Relaxed structures: Fm-3m Pt(100) on C2/m TiO(001)

10 cells of Pt(100) on 4 of TiO(001), with [010] along [130]; the film is strained by +1.6% and −2.5% in the plane and +0.8% along its normal. The learned potential PET-MAD placed the film on the substrate, for up to three pairs of terminations. DFT then relaxed up to 6 Å on each side of the interface, with the rest of the substrate held and the rest of the film rigid, and the same atoms of each slab alone.

The interface (60 O, 60 Pt and 60 Ti atoms), relaxed in r2SCAN+rVV10:
180
Lattice="-6.1924 4.6453 0 -4.1283 -9.2906 0 0 0 40.96" pbc="T T F"
O -4.135 -8.909 6.676
O -6.199 -4.263 6.676
O -2.071 -4.263 6.676
O -4.135 0.382 6.676
Ti -4.127 -7.242 7.422
Ti -6.191 -2.597 7.422
Ti -2.062 -2.597 7.422
Ti -4.127 2.048 7.422
O -6.195 -7.092 7.513
O -8.259 -2.447 7.513
O -4.131 -2.447 7.513
O -6.195 2.198 7.513
Ti -6.193 -5.199 8.233
Ti -8.257 -0.554 8.233
Ti -4.129 -0.554 8.233
Ti -6.193 4.091 8.233
O -8.258 -5.37 8.387
O -4.129 -5.37 8.387
O -6.194 -0.725 8.387
O -2.065 -0.725 8.387
Ti -8.263 -3.488 9.292
Ti -4.135 -3.488 9.292
Ti -6.199 1.157 9.292
Ti -2.071 1.157 9.292
Ti -4.128 -6.444 10.225
O -6.193 -6.289 10.174
Ti -6.192 -1.799 10.225
Ti -2.063 -1.799 10.225
O -8.257 -1.644 10.174
O -4.129 -1.644 10.174
Ti -4.128 2.847 10.225
O -6.193 3.002 10.174
Ti -4.127 -9.073 11.093
O -8.257 -4.53 11.126
O -4.129 -4.53 11.126
Ti -6.191 -4.428 11.093
Ti -2.063 -4.428 11.093
O -6.193 0.115 11.126
O -2.065 0.115 11.126
Ti -4.127 0.217 11.093
O -4.128 -7.256 12.035
O -6.192 -2.611 12.035
O -2.064 -2.611 12.035
O -4.128 2.034 12.035
Ti -8.257 -5.472 13.02
Ti -4.128 -5.472 13.02
O -6.192 -5.329 12.971
Ti -6.192 -0.827 13.02
Ti -2.064 -0.827 13.02
O -8.257 -0.683 12.971
O -4.128 -0.683 12.971
O -6.192 3.962 12.971
Ti -4.128 -8.035 13.859
Ti -6.192 -3.389 13.859
Ti -2.064 -3.389 13.859
Ti -4.128 1.256 13.859
O -8.257 -3.623 13.957
O -4.128 -3.623 13.957
O -6.192 1.022 13.957
O -2.064 1.022 13.957
Ti -6.192 -6.386 14.814
Ti -8.257 -1.741 14.814
Ti -4.128 -1.741 14.814
Ti -6.192 2.905 14.814
O -4.128 -9.149 15.672
O -6.192 -4.503 15.672
O -2.064 -4.503 15.672
O -4.128 0.142 15.672
Ti -8.257 -4.737 15.769
Ti -4.128 -4.737 15.769
Ti -6.192 -0.092 15.769
Ti -2.064 -0.092 15.769
Ti -4.128 -7.299 16.609
Ti -6.192 -2.654 16.609
Ti -2.064 -2.654 16.609
Ti -4.128 1.991 16.609
O -6.192 -7.443 16.658
O -8.257 -2.798 16.658
O -4.128 -2.798 16.658
O -6.192 1.847 16.658
O -4.116 -5.579 17.628
O -8.321 -5.539 17.642
O -6.12 -0.877 17.608
O -2.112 -0.86 17.59
O -1.985 -3.682 18.444
O -6.202 -3.607 18.398
Ti -4.073 -3.788 18.465
Ti -8.352 -3.735 18.543
Ti -6.114 0.986 18.497
Ti -2.133 0.983 18.536
O -4.204 -8.182 18.61
O -4.134 1.064 18.611
Ti -2.05 -1.786 19.346
O -6.223 -6.499 19.377
O -8.219 -1.938 19.415
Ti -6.183 -1.771 19.439
O -6.203 2.808 19.382
O -4.102 -2.005 19.467
Ti -4.142 -6.296 19.649
Ti -4.172 2.957 19.657
Ti -6.295 -4.636 20.055
Ti -8.102 -0.079 20.186
Ti -0.265 -0.048 20.331
Ti -4.173 -0.103 20.472
Ti -4.01 -3.459 21.234
O -6.083 -3.035 21.184
O -1.959 -2.97 21.169
O -4.712 -7.58 21.346
O -3.346 -5.419 21.302
O -4.376 1.633 21.367
O -7.259 -5.524 21.537
O -4.09 -1.454 21.886
O -6.453 3.446 21.927
Ti -2.465 1.791 22.121
Ti -2.233 -1.236 22.377
Ti -6.416 1.401 22.418
Ti -3.283 -6.796 22.647
Ti -5.975 -1.582 22.571
Ti -8.907 -5.297 22.774
Ti -6.089 -4.53 22.86
Pt -7.853 -0.427 24
Pt -7.593 -3.163 24.201
Pt -2.499 0.363 24.236
Pt -4.712 -2.951 24.337
Pt -4.395 -5.689 24.412
Pt -2.066 -2.492 24.444
Pt -5.164 -0.131 24.428
Pt -3.977 -8.546 24.457
Pt -7.063 -6.266 24.466
Pt -5.576 2.506 24.584
Pt -5.945 -4.539 26.418
Pt -3.217 -4.145 26.403
Pt -9.004 -2.221 26.43
Pt -6.348 -1.804 26.369
Pt -3.64 -1.341 26.422
Pt -5.502 -7.359 26.485
Pt -8.59 -5.001 26.453
Pt -0.981 -0.847 26.476
Pt -6.752 0.929 26.494
Pt -4.026 1.412 26.53
Pt -3.946 -8.528 28.434
Pt -7.054 -6.169 28.432
Pt -4.37 -5.727 28.433
Pt -7.462 -3.397 28.429
Pt -4.79 -2.967 28.41
Pt -2.111 -2.513 28.417
Pt -7.884 -0.655 28.423
Pt -5.199 -0.211 28.439
Pt -2.506 0.294 28.443
Pt -5.612 2.614 28.445
Pt -5.508 -7.372 30.392
Pt -8.604 -5.049 30.392
Pt -5.92 -4.585 30.392
Pt -3.237 -4.12 30.392
Pt -9.017 -2.262 30.392
Pt -6.333 -1.798 30.392
Pt -3.65 -1.333 30.392
Pt -0.967 -0.869 30.392
Pt -6.746 0.989 30.392
Pt -4.063 1.454 30.392
Pt -3.96 -8.535 32.367
Pt -7.056 -6.212 32.367
Pt -4.373 -5.747 32.367
Pt -7.469 -3.425 32.367
Pt -4.785 -2.96 32.367
Pt -2.102 -2.496 32.367
Pt -7.882 -0.638 32.367
Pt -5.198 -0.173 32.367
Pt -2.515 0.291 32.367
Pt -5.611 2.614 32.367
Pt -5.508 -7.372 34.293
Pt -8.604 -5.049 34.293
Pt -5.92 -4.585 34.293
Pt -3.237 -4.12 34.293
Pt -9.017 -2.262 34.293
Pt -6.333 -1.797 34.293
Pt -3.65 -1.333 34.293
Pt -0.967 -0.868 34.293
Pt -6.746 0.99 34.293
Pt -4.063 1.454 34.293

The slab of C2/m TiO(001) alone (60 O and 60 Ti atoms), relaxed in r2SCAN+rVV10:
120
Lattice="-6.1924 4.6453 0 -4.1283 -9.2906 0 0 0 28.8" pbc="T T F"
O -4.135 -8.909 6.611
O -6.199 -4.263 6.611
O -2.071 -4.263 6.611
O -4.135 0.382 6.611
Ti -4.127 -7.242 7.357
O -6.195 -7.092 7.448
Ti -6.191 -2.597 7.357
Ti -2.062 -2.597 7.357
O -8.259 -2.447 7.448
O -4.131 -2.447 7.448
Ti -4.127 2.048 7.357
O -6.195 2.198 7.448
Ti -6.193 -5.199 8.168
Ti -8.257 -0.554 8.168
Ti -4.129 -0.554 8.168
Ti -6.193 4.091 8.168
O -8.258 -5.37 8.322
O -4.129 -5.37 8.322
O -6.194 -0.725 8.322
O -2.065 -0.725 8.322
Ti -8.263 -3.488 9.227
Ti -4.135 -3.488 9.227
Ti -6.199 1.157 9.227
Ti -2.071 1.157 9.227
O -6.193 -6.289 10.109
O -8.257 -1.644 10.109
O -4.129 -1.644 10.109
O -6.193 3.002 10.109
Ti -4.128 -6.444 10.16
Ti -6.192 -1.799 10.16
Ti -2.063 -1.799 10.16
Ti -4.128 2.847 10.16
Ti -4.127 -9.073 11.028
Ti -6.191 -4.428 11.028
Ti -2.063 -4.428 11.028
Ti -4.127 0.217 11.028
O -8.257 -4.53 11.061
O -4.129 -4.53 11.061
O -6.193 0.115 11.061
O -2.065 0.115 11.061
O -4.128 -7.256 11.97
O -6.192 -2.611 11.97
O -2.064 -2.611 11.97
O -4.128 2.034 11.97
O -6.192 -5.329 12.906
O -8.257 -0.683 12.906
O -4.128 -0.683 12.906
O -6.192 3.962 12.906
Ti -8.257 -5.472 12.955
Ti -4.128 -5.472 12.955
Ti -6.192 -0.827 12.955
Ti -2.064 -0.827 12.955
Ti -4.128 -8.035 13.794
Ti -6.192 -3.389 13.794
Ti -2.064 -3.389 13.794
Ti -4.128 1.256 13.794
O -8.257 -3.623 13.892
O -4.128 -3.623 13.892
O -6.192 1.022 13.892
O -2.064 1.022 13.892
Ti -6.192 -6.386 14.749
Ti -8.257 -1.741 14.749
Ti -4.128 -1.741 14.749
Ti -6.192 2.905 14.749
O -4.128 -9.149 15.607
O -6.192 -4.503 15.607
O -2.064 -4.503 15.607
O -4.128 0.142 15.607
Ti -8.257 -4.737 15.704
Ti -4.128 -4.737 15.704
Ti -6.192 -0.092 15.704
Ti -2.064 -0.092 15.704
Ti -4.128 -7.299 16.544
Ti -6.192 -2.654 16.544
Ti -2.064 -2.654 16.544
Ti -4.128 1.991 16.544
O -6.192 -7.443 16.593
O -8.257 -2.798 16.593
O -4.128 -2.798 16.593
O -6.192 1.847 16.593
O -8.261 -5.523 17.523
O -4.133 -5.523 17.523
O -6.197 -0.878 17.523
O -2.069 -0.878 17.523
O -4.133 -8.227 18.476
Ti -8.262 -3.737 18.487
Ti -4.133 -3.737 18.487
O -6.197 -3.582 18.476
O -2.069 -3.582 18.476
Ti -6.197 0.908 18.487
Ti -2.069 0.908 18.487
O -4.133 1.063 18.476
O -6.197 -6.499 19.328
O -8.261 -1.854 19.328
O -4.133 -1.854 19.328
O -6.197 2.792 19.328
Ti -4.133 -6.304 19.394
Ti -6.197 -1.659 19.394
Ti -2.069 -1.659 19.394
Ti -4.133 2.987 19.394
Ti -6.199 -4.645 20.307
Ti -2.071 -4.645 20.307
Ti -4.135 0 20.307
Ti -0.007 0 20.307
Ti -6.197 -7.452 21.177
O -4.134 -7.459 21.227
Ti -8.261 -2.807 21.177
O -6.198 -2.813 21.227
Ti -4.133 -2.807 21.177
O -2.07 -2.813 21.227
Ti -6.197 1.839 21.177
O -4.134 1.832 21.227
Ti -8.264 -5.613 21.974
Ti -4.136 -5.613 21.974
Ti -6.2 -0.967 21.974
Ti -2.071 -0.967 21.974
O -6.198 -5.687 22.172
O -8.262 -1.042 22.172
O -4.134 -1.042 22.172
O -6.198 3.603 22.172

The strained slab of Fm-3m Pt(100) alone (60 Pt atoms), relaxed in r2SCAN+rVV10:
60
Lattice="-6.1924 4.6453 0 -4.1283 -9.2906 0 0 0 23.04" pbc="T T F"
Pt -3.954 -8.505 6.653
Pt -7.051 -6.183 6.653
Pt -4.367 -5.718 6.653
Pt -7.463 -3.395 6.653
Pt -4.78 -2.931 6.654
Pt -2.097 -2.467 6.653
Pt -7.876 -0.608 6.653
Pt -5.193 -0.143 6.653
Pt -2.51 0.321 6.654
Pt -5.606 2.643 6.653
Pt -5.503 -7.346 8.578
Pt -8.6 -5.023 8.578
Pt -5.916 -4.558 8.578
Pt -3.233 -4.094 8.578
Pt -9.012 -2.236 8.578
Pt -6.329 -1.771 8.578
Pt -3.646 -1.307 8.578
Pt -0.962 -0.842 8.578
Pt -6.742 1.016 8.578
Pt -4.058 1.481 8.578
Pt -3.956 -8.509 10.534
Pt -7.053 -6.186 10.534
Pt -4.369 -5.722 10.534
Pt -7.465 -3.399 10.534
Pt -4.782 -2.935 10.534
Pt -2.099 -2.47 10.534
Pt -7.878 -0.612 10.534
Pt -5.195 -0.148 10.534
Pt -2.512 0.317 10.534
Pt -5.608 2.64 10.534
Pt -5.505 -7.349 12.504
Pt -8.601 -5.026 12.504
Pt -5.918 -4.562 12.504
Pt -3.235 -4.097 12.504
Pt -9.014 -2.239 12.504
Pt -6.331 -1.775 12.504
Pt -3.647 -1.31 12.504
Pt -0.964 -0.846 12.504
Pt -6.744 1.013 12.504
Pt -4.06 1.477 12.504
Pt -3.957 -8.512 14.479
Pt -7.054 -6.189 14.479
Pt -4.37 -5.724 14.479
Pt -7.466 -3.402 14.479
Pt -4.783 -2.937 14.479
Pt -2.1 -2.473 14.479
Pt -7.879 -0.615 14.479
Pt -5.196 -0.15 14.479
Pt -2.513 0.315 14.479
Pt -5.609 2.637 14.479
Pt -5.505 -7.349 16.405
Pt -8.601 -5.026 16.405
Pt -5.918 -4.561 16.405
Pt -3.235 -4.097 16.405
Pt -9.014 -2.239 16.405
Pt -6.331 -1.774 16.405
Pt -3.647 -1.31 16.405
Pt -0.964 -0.845 16.405
Pt -6.744 1.013 16.405
Pt -4.06 1.477 16.405
